Relaxed structures from a DFT study of acetone adsorbed on bare Cu(111)

They can include metastable forms and reference structures, such as a clean host or a free molecule. Learned potentials proposed many of the starting structures, and made any amorphous part.

A slab (C3Cu64H6O), relaxed in r2SCAN+rVV10 with the first 32 atoms held:
74
Lattice="10.07 0 0 -5.035 8.7209 0 0 0 27" pbc="T T F"
Cu 0 1.454 5
Cu 2.518 1.454 5
Cu 5.035 1.454 5
Cu 7.553 1.454 5
Cu -1.259 3.634 5
Cu 1.259 3.634 5
Cu 3.776 3.634 5
Cu 6.294 3.634 5
Cu -2.518 5.814 5
Cu 0 5.814 5
Cu 2.518 5.814 5
Cu 5.035 5.814 5
Cu -3.776 7.994 5
Cu -1.259 7.994 5
Cu 1.259 7.994 5
Cu 3.776 7.994 5
Cu 1.259 0.727 7.056
Cu 3.776 0.727 7.056
Cu 6.294 0.727 7.056
Cu 8.811 0.727 7.056
Cu 0 2.907 7.056
Cu 2.518 2.907 7.056
Cu 5.035 2.907 7.056
Cu 7.553 2.907 7.056
Cu -1.259 5.087 7.056
Cu 1.259 5.087 7.056
Cu 3.776 5.087 7.056
Cu 6.294 5.087 7.056
Cu -2.518 7.267 7.056
Cu 0 7.267 7.056
Cu 2.518 7.267 7.056
Cu 5.035 7.267 7.056
Cu 2.495 0.011 9.121
Cu 4.984 0.013 9.125
Cu 7.518 0.023 9.091
Cu 10.033 0.023 9.088
Cu 1.22 2.2 9.088
Cu 3.741 2.202 9.092
Cu 6.261 2.202 9.092
Cu 8.774 2.201 9.093
Cu -0.038 4.38 9.09
Cu 2.481 4.381 9.095
Cu 4.999 4.382 9.099
Cu 7.517 4.379 9.093
Cu -1.296 6.575 9.124
Cu 1.223 6.562 9.095
Cu 3.74 6.562 9.097
Cu 6.256 6.56 9.091
Cu -0.049 1.48 11.122
Cu 2.464 1.5 11.105
Cu 4.998 1.5 11.111
Cu 7.51 1.481 11.129
Cu -1.304 3.656 11.126
Cu 1.214 3.658 11.13
Cu 3.73 3.664 11.13
Cu 6.248 3.659 11.134
Cu -2.581 5.822 11.109
Cu -0.028 5.816 11.108
Cu 2.478 5.837 11.129
Cu 4.984 5.839 11.135
Cu -3.847 8.016 11.107
Cu 1.239 8.021 11.11
Cu 3.732 8.022 11.133
Cu -1.308 8.031 11.245
O -1.154 7.702 13.28
H 1.773 0.624 13.707
H 3.265 1.537 13.728
C 2.695 0.783 14.284
C -1.572 8.227 14.31
H 2.447 1.154 15.277
H -0.761 6.646 15.495
C -1.321 7.568 15.627
H -2.278 7.364 16.116
H -0.778 8.254 16.283

A slab (C3Cu64H6O), relaxed in r2SCAN+rVV10 with the first 32 atoms held:
74
Lattice="10.07 0 0 -5.035 8.7209 0 0 0 27" pbc="T T F"
Cu 0 1.454 5
Cu 2.518 1.454 5
Cu 5.035 1.454 5
Cu 7.553 1.454 5
Cu -1.259 3.634 5
Cu 1.259 3.634 5
Cu 3.776 3.634 5
Cu 6.294 3.634 5
Cu -2.518 5.814 5
Cu 0 5.814 5
Cu 2.518 5.814 5
Cu 5.035 5.814 5
Cu -3.776 7.994 5
Cu -1.259 7.994 5
Cu 1.259 7.994 5
Cu 3.776 7.994 5
Cu 1.259 0.727 7.056
Cu 3.776 0.727 7.056
Cu 6.294 0.727 7.056
Cu 8.811 0.727 7.056
Cu 0 2.907 7.056
Cu 2.518 2.907 7.056
Cu 5.035 2.907 7.056
Cu 7.553 2.907 7.056
Cu -1.259 5.087 7.056
Cu 1.259 5.087 7.056
Cu 3.776 5.087 7.056
Cu 6.294 5.087 7.056
Cu -2.518 7.267 7.056
Cu 0 7.267 7.056
Cu 2.518 7.267 7.056
Cu 5.035 7.267 7.056
Cu 2.48 0.018 9.089
Cu 4.998 0.019 9.095
Cu 7.516 0.02 9.099
Cu 10.035 0.018 9.092
Cu 1.221 2.218 9.123
Cu 3.741 2.2 9.089
Cu 6.258 2.202 9.095
Cu 8.776 2.201 9.096
Cu -0.025 4.375 9.125
Cu 2.465 4.375 9.121
Cu 5 4.383 9.088
Cu 7.516 4.384 9.09
Cu -1.298 6.561 9.091
Cu 1.222 6.563 9.093
Cu 3.743 6.562 9.091
Cu 6.257 6.563 9.094
Cu -0.057 1.459 11.11
Cu 2.486 1.459 11.107
Cu 4.994 1.476 11.125
Cu 7.502 1.477 11.131
Cu -1.333 3.656 11.109
Cu 3.753 3.658 11.103
Cu 6.246 3.661 11.13
Cu -2.566 5.842 11.125
Cu 4.991 5.841 11.127
Cu -0.053 5.867 11.11
Cu 2.481 5.861 11.11
Cu -3.821 8.017 11.13
Cu -1.306 8.021 11.133
Cu 1.213 8.026 11.133
Cu 3.732 8.019 11.134
Cu 1.227 3.658 11.246
O 0.864 3.694 13.279
H 3.214 2.446 13.73
H 3.461 4.177 13.694
C 2.998 3.372 14.279
C 1.523 3.579 14.31
H 3.445 3.326 15.271
H -0.237 3.788 15.503
C 0.833 3.643 15.633
H 1.027 2.721 16.189
H 1.258 4.457 16.226

A slab (C3Cu64H6O), relaxed in r2SCAN+rVV10 with the first 32 atoms held:
74
Lattice="10.07 0 0 -5.035 8.7209 0 0 0 27" pbc="T T F"
Cu 0 1.454 5
Cu 2.518 1.454 5
Cu 5.035 1.454 5
Cu 7.553 1.454 5
Cu -1.259 3.634 5
Cu 1.259 3.634 5
Cu 3.776 3.634 5
Cu 6.294 3.634 5
Cu -2.518 5.814 5
Cu 0 5.814 5
Cu 2.518 5.814 5
Cu 5.035 5.814 5
Cu -3.776 7.994 5
Cu -1.259 7.994 5
Cu 1.259 7.994 5
Cu 3.776 7.994 5
Cu 1.259 0.727 7.056
Cu 3.776 0.727 7.056
Cu 6.294 0.727 7.056
Cu 8.811 0.727 7.056
Cu 0 2.907 7.056
Cu 2.518 2.907 7.056
Cu 5.035 2.907 7.056
Cu 7.553 2.907 7.056
Cu -1.259 5.087 7.056
Cu 1.259 5.087 7.056
Cu 3.776 5.087 7.056
Cu 6.294 5.087 7.056
Cu -2.518 7.267 7.056
Cu 0 7.267 7.056
Cu 2.518 7.267 7.056
Cu 5.035 7.267 7.056
Cu 2.478 0.02 9.088
Cu 4.999 0.022 9.092
Cu 7.518 0.021 9.093
Cu 10.031 0.02 9.092
Cu 1.221 2.199 9.09
Cu 3.739 2.2 9.096
Cu 6.257 2.201 9.099
Cu 8.775 2.198 9.093
Cu -0.037 4.395 9.124
Cu 2.482 4.382 9.095
Cu 4.999 4.382 9.097
Cu 7.515 4.379 9.09
Cu -1.282 6.552 9.12
Cu 1.207 6.554 9.126
Cu 3.74 6.563 9.091
Cu 6.255 6.564 9.086
Cu -0.046 1.476 11.125
Cu 2.471 1.477 11.13
Cu 4.988 1.483 11.131
Cu 7.505 1.478 11.135
Cu -1.324 3.641 11.108
Cu 1.23 3.636 11.108
Cu 3.736 3.657 11.129
Cu 6.242 3.659 11.135
Cu -2.591 5.835 11.101
Cu 2.496 5.84 11.111
Cu 4.99 5.841 11.133
Cu -3.826 8.02 11.12
Cu -1.313 8.041 11.105
Cu 1.22 8.04 11.115
Cu 3.733 8.021 11.129
Cu -0.05 5.85 11.245
O 0.045 5.477 13.28
H -2.224 6.97 13.728
H -0.767 7.945 13.711
C -0.488 5.918 14.295
C -1.294 7.17 14.28
H -1.543 7.529 15.278
H 0.204 4.247 15.432
C -0.358 5.165 15.58
H -1.355 4.941 15.97
H 0.134 5.796 16.326

A slab (C3Cu64H6O), relaxed in r2SCAN+rVV10 with the first 32 atoms held:
74
Lattice="10.07 0 0 -5.035 8.7209 0 0 0 27" pbc="T T F"
Cu 0 1.454 5
Cu 2.518 1.454 5
Cu 5.035 1.454 5
Cu 7.553 1.454 5
Cu -1.259 3.634 5
Cu 1.259 3.634 5
Cu 3.776 3.634 5
Cu 6.294 3.634 5
Cu -2.518 5.814 5
Cu 0 5.814 5
Cu 2.518 5.814 5
Cu 5.035 5.814 5
Cu -3.776 7.994 5
Cu -1.259 7.994 5
Cu 1.259 7.994 5
Cu 3.776 7.994 5
Cu 1.259 0.727 7.056
Cu 3.776 0.727 7.056
Cu 6.294 0.727 7.056
Cu 8.811 0.727 7.056
Cu 0 2.907 7.056
Cu 2.518 2.907 7.056
Cu 5.035 2.907 7.056
Cu 7.553 2.907 7.056
Cu -1.259 5.087 7.056
Cu 1.259 5.087 7.056
Cu 3.776 5.087 7.056
Cu 6.294 5.087 7.056
Cu -2.518 7.267 7.056
Cu 0 7.267 7.056
Cu 2.518 7.267 7.056
Cu 5.035 7.267 7.056
Cu 2.478 0.02 9.09
Cu 4.998 0.021 9.095
Cu 7.519 0.02 9.092
Cu 10.035 0.022 9.095
Cu 1.221 2.199 9.091
Cu 3.739 2.2 9.097
Cu 6.257 2.2 9.098
Cu 8.776 2.197 9.091
Cu -0.036 4.399 9.123
Cu 2.482 4.38 9.093
Cu 4.997 4.383 9.095
Cu 7.515 4.381 9.091
Cu -1.28 6.554 9.124
Cu 1.211 6.556 9.124
Cu 3.741 6.564 9.091
Cu 6.256 6.565 9.088
Cu -0.045 1.477 11.13
Cu 2.47 1.479 11.132
Cu 4.987 1.485 11.133
Cu 7.508 1.481 11.133
Cu -1.316 3.64 11.104
Cu 1.225 3.64 11.112
Cu 3.734 3.656 11.13
Cu 6.241 3.657 11.125
Cu -2.587 5.84 11.106
Cu 2.501 5.835 11.108
Cu 4.992 5.841 11.131
Cu -3.824 8.021 11.129
Cu -1.316 8.041 11.113
Cu 1.223 8.047 11.107
Cu 3.734 8.021 11.126
Cu -0.057 5.833 11.245
O 0.265 6.016 13.277
H -1.401 3.95 13.745
H -2.31 5.443 13.729
C -1.559 4.884 14.301
C -0.284 5.656 14.316
H -1.935 4.663 15.298
H 1.262 6.547 15.49
C 0.338 5.992 15.631
H 0.529 5.07 16.189
H -0.368 6.574 16.229

A slab (C3Cu64H6O), relaxed in rev-vdW-DF2 with the first 32 atoms held:
74
Lattice="10.204 0 0 -5.102 8.8369 0 0 0 27.3591" pbc="T T F"
Cu 0 1.473 5.066
Cu 2.551 1.473 5.066
Cu 5.102 1.473 5.066
Cu 7.653 1.473 5.066
Cu -1.276 3.682 5.066
Cu 1.276 3.682 5.066
Cu 3.826 3.682 5.066
Cu 6.378 3.682 5.066
Cu -2.551 5.891 5.066
Cu 0 5.891 5.066
Cu 2.551 5.891 5.066
Cu 5.102 5.891 5.066
Cu -3.826 8.1 5.066
Cu -1.276 8.1 5.066
Cu 1.276 8.1 5.066
Cu 3.826 8.1 5.066
Cu 1.276 0.737 7.15
Cu 3.826 0.737 7.15
Cu 6.378 0.737 7.15
Cu 8.928 0.737 7.15
Cu 0 2.946 7.15
Cu 2.551 2.946 7.15
Cu 5.102 2.946 7.15
Cu 7.653 2.946 7.15
Cu -1.276 5.155 7.15
Cu 1.276 5.155 7.15
Cu 3.826 5.155 7.15
Cu 6.378 5.155 7.15
Cu -2.551 7.364 7.15
Cu 0 7.364 7.15
Cu 2.552 7.364 7.15
Cu 5.102 7.364 7.15
Cu 2.517 0.016 9.206
Cu 5.069 0.017 9.214
Cu 7.62 0.019 9.218
Cu 10.172 0.016 9.21
Cu 1.24 2.246 9.242
Cu 3.795 2.227 9.206
Cu 6.346 2.229 9.214
Cu 8.896 2.228 9.213
Cu -0.021 4.431 9.244
Cu 2.501 4.431 9.241
Cu 5.071 4.44 9.205
Cu 7.62 4.441 9.209
Cu -1.311 6.646 9.209
Cu 1.243 6.647 9.212
Cu 3.796 6.647 9.21
Cu 6.343 6.648 9.214
Cu 3.811 3.705 11.247
Cu -0.05 1.477 11.259
Cu 2.524 1.475 11.251
Cu 5.067 1.492 11.271
Cu 7.609 1.493 11.28
Cu -1.344 3.7 11.254
Cu 6.335 3.706 11.279
Cu -2.594 5.916 11.273
Cu -0.048 5.941 11.255
Cu 2.521 5.933 11.26
Cu 5.064 5.914 11.278
Cu -3.865 8.121 11.279
Cu -1.317 8.125 11.28
Cu 1.236 8.128 11.28
Cu 3.788 8.123 11.282
Cu 1.252 3.699 11.396
O 0.895 3.813 13.47
H 2.937 2.084 13.94
H 3.549 3.735 13.917
C 2.912 3.04 14.495
C 1.508 3.556 14.512
H 3.33 2.897 15.499
H -0.192 4.129 15.692
C 0.829 3.758 15.834
H 0.814 2.807 16.391
H 1.41 4.468 16.444

A slab (C3Cu64H6O), relaxed in vdW-DF2 with the first 32 atoms held:
74
Lattice="10.6168 0 0 -5.3084 9.1944 0 0 0 28.4661" pbc="T T F"
Cu 0 1.533 5.271
Cu 2.655 1.533 5.271
Cu 5.308 1.533 5.271
Cu 7.963 1.533 5.271
Cu -1.327 3.831 5.271
Cu 1.327 3.831 5.271
Cu 3.981 3.831 5.271
Cu 6.636 3.831 5.271
Cu -2.655 6.13 5.271
Cu 0 6.13 5.271
Cu 2.655 6.13 5.271
Cu 5.308 6.13 5.271
Cu -3.981 8.428 5.271
Cu -1.327 8.428 5.271
Cu 1.327 8.428 5.271
Cu 3.981 8.428 5.271
Cu 1.327 0.766 7.439
Cu 3.981 0.766 7.439
Cu 6.636 0.766 7.439
Cu 9.289 0.766 7.439
Cu 0 3.065 7.439
Cu 2.655 3.065 7.439
Cu 5.308 3.065 7.439
Cu 7.963 3.065 7.439
Cu -1.327 5.363 7.439
Cu 1.327 5.363 7.439
Cu 3.981 5.363 7.439
Cu 6.636 5.363 7.439
Cu -2.655 7.662 7.439
Cu 0 7.662 7.439
Cu 2.655 7.662 7.439
Cu 5.308 7.662 7.439
Cu 2.631 0.011 9.584
Cu 5.285 0.013 9.587
Cu 7.94 0.014 9.589
Cu 10.596 0.013 9.586
Cu 1.303 2.319 9.603
Cu 3.959 2.309 9.581
Cu 6.613 2.312 9.588
Cu 9.267 2.311 9.588
Cu -0.018 4.607 9.604
Cu 2.622 4.605 9.596
Cu 5.289 4.613 9.578
Cu 7.939 4.612 9.585
Cu -1.352 6.909 9.585
Cu 1.302 6.91 9.583
Cu 3.964 6.911 9.579
Cu 6.614 6.91 9.587
Cu -0.028 1.536 11.736
Cu 2.64 1.537 11.732
Cu 5.287 1.544 11.743
Cu 7.936 1.544 11.745
Cu -1.365 3.842 11.731
Cu 3.975 3.843 11.713
Cu 6.611 3.845 11.745
Cu -2.679 6.144 11.743
Cu 5.287 6.142 11.744
Cu -0.027 6.156 11.732
Cu 2.641 6.156 11.709
Cu -4.003 8.44 11.745
Cu -1.35 8.442 11.747
Cu 1.304 8.443 11.744
Cu 3.96 8.44 11.744
Cu 1.305 3.839 11.792
O 1.196 4.119 14.386
H 4.199 3.853 14.955
H 3.045 2.504 15.075
C 2.147 4.466 15.086
H 3.108 6.378 15.061
C 3.274 3.506 15.431
H 1.362 6.452 15.389
C 2.276 5.895 15.588
H 3.455 3.494 16.509
H 2.513 5.92 16.654
